Relaxed crystal structures

Ca2ScO3 (Immm), relaxed in r2SCAN+rVV10:
{"group": "Immm", "cell": {"a": 3.261, "b": 4.65, "c": 9.902}, "sites": [["Ca", "4i", 0, 0, 0.332], ["Sc", "2a", 0, 0, 0], ["O", "2d", 0.5, 0, 0.5], ["O", "4j", 0.5, 0, 0.152]]}

Ca2Cu3O5 (Cmmm), relaxed in r2SCAN+rVV10:
{"group": "Cmmm", "cell": {"a": 3.848, "b": 19.038, "c": 3.164}, "sites": [["Ca", "4i", 0, 0.1004, 0], ["Cu", "2c", 0.5, 0, 0.5], ["Cu", "4j", 0, 0.3004, 0.5], ["O", "2d", 0, 0, 0.5], ["O", "4j", 0, 0.1999, 0.5], ["O", "4j", 0, 0.3999, 0.5]]}

CaNbO3 (Pm-3m), relaxed in r2SCAN+rVV10:
{"group": "Pm-3m", "cell": {"a": 3.989}, "sites": [["Ca", "1b", 0.5, 0.5, 0.5], ["Nb", "1a", 0, 0, 0], ["O", "3d", 0.5, 0, 0]]}

Ca4Ti4O11 (P1), relaxed in r2SCAN+rVV10:
{"group": "P1", "cell": {"a": 5.372, "b": 5.454, "c": 7.635, "alpha": 89.97, "beta": 89.75, "gamma": 90.09}, "sites": [["Ca", "1a", 0, 0, 0], ["Ca", "1a", 0.0027, 0.0763, 0.4863], ["Ca", "1a", 0.5011, 0.5906, 0.4856], ["Ca", "1a", 0.5158, 0.4975, 0.0122], ["Ti", "1a", 0.0089, 0.5395, 0.2446], ["Ti", "1a", 0.5031, 0.0442, 0.2464], ["Ti", "1a", 0.5125, 0.025, 0.7504], ["Ti", "1a", 0.9889, 0.5484, 0.7476], ["O", "1a", 0.0846, 0.555, 0.9925], ["O", "1a", 0.2087, 0.8327, 0.7051], ["O", "1a", 0.215, 0.8326, 0.2819], ["O", "1a", 0.3015, 0.336, 0.2862], ["O", "1a", 0.4247, 0.0696, 0.9933], ["O", "1a", 0.5707, 0.0317, 0.4996], ["O", "1a", 0.7, 0.7393, 0.79], ["O", "1a", 0.7156, 0.753, 0.2128], ["O", "1a", 0.7975, 0.2457, 0.7836], ["O", "1a", 0.7989, 0.2507, 0.2073], ["O", "1a", 0.9394, 0.5171, 0.4989]]}

Ca2NbO4 (Pbca), no spin, relaxed in r2SCAN+rVV10:
{"group": "Pbca", "cell": {"a": 5.588, "b": 5.734, "c": 11.563}, "sites": [["Nb", "4a", 0, 0, 0], ["Ca", "8c", 0.0057, 0.0612, 0.3508], ["O", "8c", 0.2071, 0.289, 0.0333], ["O", "8c", 0.9065, 0.9701, 0.1675]]}
